Relaxed structures: Fm-3m Rb2TeCl6(110) on Pa-3 MgTe2(110)

1 cell of Rb2TeCl6(110) on 1 of MgTe2(110), with [1-10] along [001]; the film is strained by −1.8% and −1.8% in the plane and +1.7% along its normal. The learned potential PET-MAD placed the film on the substrate, for up to three pairs of terminations. DFT then relaxed up to 6 Å on each side of the interface, with the rest of the substrate held and the rest of the film rigid, and the same atoms of each slab alone.

The interface (36 Cl, 18 Mg, 12 Rb and 42 Te atoms), relaxed in r2SCAN+rVV10:
108
Lattice="7.0431 0 0 0 9.9604 0 0 0 60.48" pbc="T T F"
Te 4.68 4.923 7.703
Te 4.367 8.888 8.777
Te 2.595 1.087 8.857
Mg 7.023 5.008 9.249
Mg 6.939 0.112 9.336
Te 2.855 5.048 9.806
Te 6.169 2.602 10.338
Mg 3.378 2.477 11.327
Mg 3.574 7.519 11.277
Te 6.234 6.386 11.536
Te 0.875 8.564 11.457
Te 0.774 2.488 12.59
Te 4.297 0.016 12.735
Mg 0 0 13.884
Te 4.319 3.852 13.884
Mg 0 4.98 13.884
Te 2.724 6.108 13.884
Te 2.724 0 15.012
Te 6.246 7.47 15.247
Te 6.246 1.362 16.375
Mg 3.522 2.49 16.375
Te 0.797 3.618 16.375
Mg 3.522 7.47 16.375
Te 0.797 7.47 17.502
Te 4.319 4.98 17.737
Mg 0 0 18.865
Te 2.724 1.128 18.865
Mg 0 4.98 18.865
Te 4.319 8.832 18.865
Te 2.724 4.98 19.993
Te 6.246 2.49 20.227
Mg 3.522 2.49 21.355
Te 6.246 6.342 21.355
Mg 3.522 7.47 21.355
Te 0.797 8.598 21.355
Te 0.797 2.49 22.483
Te 4.319 0 22.717
Mg 0 0 23.845
Te 4.319 3.852 23.845
Mg 0 4.98 23.845
Te 2.724 6.108 23.845
Te 2.747 0.019 25.002
Te 6.244 7.454 25.247
Te 6.169 1.341 26.295
Mg 3.534 2.543 26.282
Te 0.767 3.567 26.288
Mg 3.532 7.465 26.4
Te 0.73 7.29 27.566
Te 4.234 4.976 27.95
Te 2.543 1.029 28.435
Mg 0.025 4.65 28.75
Mg 6.96 9.881 28.679
Te 4.266 8.89 28.838
Te 2.492 5.245 30.096
Cl 6.355 2.502 30.168
Cl 0.319 9.087 31.297
Cl 2.715 1.679 31.658
Rb 3.631 8.55 32.369
Te 0.457 1.477 32.5
Rb 4.174 4.039 33.046
Cl 0.533 3.865 33.3
Cl 5.367 1.066 33.986
Cl 1.635 0.735 34.558
Cl 5.493 6.643 34.602
Cl 1.881 6.663 34.61
Cl 3.65 3.896 36.327
Te 3.646 6.5 36.421
Rb 0.15 3.899 36.566
Rb 0.019 8.879 36.61
Cl 3.663 8.977 36.617
Cl 1.907 1.432 38.275
Cl 5.402 1.438 38.276
Cl 1.88 6.421 38.256
Cl 5.427 6.415 38.256
Te 0.133 1.436 40.09
Rb 3.654 3.939 40.09
Cl 0.138 3.978 40.087
Cl 0.126 8.855 40.091
Rb 3.655 8.895 40.091
Cl 1.905 1.435 41.904
Cl 5.401 1.44 41.905
Cl 1.881 6.418 41.925
Cl 5.428 6.412 41.924
Rb 0.133 3.914 43.74
Cl 3.648 3.874 43.74
Te 3.654 6.417 43.738
Rb 0.132 8.919 43.738
Cl 3.66 8.959 43.735
Cl 1.907 1.432 45.572
Cl 5.402 1.438 45.573
Cl 1.88 6.421 45.553
Cl 5.427 6.415 45.553
Te 0.134 1.439 47.379
Cl 0.138 3.974 47.35
Rb 3.654 3.973 47.409
Cl 0.125 8.861 47.355
Rb 3.656 8.857 47.407
Cl 1.896 1.438 49.239
Cl 5.41 1.444 49.233
Cl 1.911 6.417 49.223
Cl 5.398 6.409 49.223
Rb 0.136 4.078 50.823
Rb 0.132 8.758 50.807
Cl 3.65 3.865 51.093
Cl 3.66 8.97 51.078
Te 3.657 6.419 51.16
Cl 1.801 6.427 52.828
Cl 5.514 6.421 52.826

The strained slab of Fm-3m Rb2TeCl6(110) alone (36 Cl, 12 Rb and 6 Te atoms), relaxed in r2SCAN+rVV10:
54
Lattice="7.0431 0 0 0 9.9604 0 0 0 35.84" pbc="T T F"
Cl 1.968 1.467 7.021
Cl 5.307 1.472 7.021
Te 0.116 1.462 8.687
Cl 0.12 4.011 8.773
Cl 0.112 8.874 8.751
Rb 3.637 3.802 9.031
Rb 3.639 9.082 9.019
Cl 1.872 1.454 10.619
Cl 5.404 1.458 10.62
Cl 1.857 6.449 10.623
Cl 5.409 6.443 10.617
Rb 0.114 3.887 12.413
Rb 0.115 8.991 12.414
Cl 3.632 3.905 12.481
Te 3.635 6.443 12.46
Cl 3.64 8.978 12.485
Cl 1.89 1.457 14.282
Cl 5.385 1.463 14.283
Cl 1.863 6.445 14.263
Cl 5.41 6.44 14.262
Te 0.115 1.461 16.097
Cl 0.121 4.003 16.094
Rb 3.636 3.964 16.096
Cl 0.109 8.88 16.098
Rb 3.637 8.92 16.098
Cl 1.888 1.46 17.911
Cl 5.384 1.465 17.912
Cl 1.863 6.443 17.931
Cl 5.411 6.437 17.93
Rb 0.116 3.939 19.746
Cl 3.631 3.899 19.747
Te 3.637 6.441 19.745
Rb 0.115 8.944 19.745
Cl 3.642 8.983 19.742
Cl 1.89 1.457 21.578
Cl 5.385 1.463 21.58
Cl 1.863 6.445 21.56
Cl 5.41 6.44 21.559
Te 0.117 1.464 23.386
Cl 0.121 3.999 23.357
Rb 3.637 3.998 23.415
Cl 0.108 8.886 23.361
Rb 3.639 8.882 23.414
Cl 1.878 1.463 25.245
Cl 5.393 1.469 25.239
Cl 1.894 6.441 25.23
Cl 5.381 6.434 25.23
Rb 0.119 4.103 26.829
Rb 0.115 8.783 26.814
Cl 3.632 3.89 27.1
Cl 3.642 8.994 27.084
Te 3.639 6.444 27.166
Cl 5.496 6.446 28.832
Cl 1.784 6.452 28.834
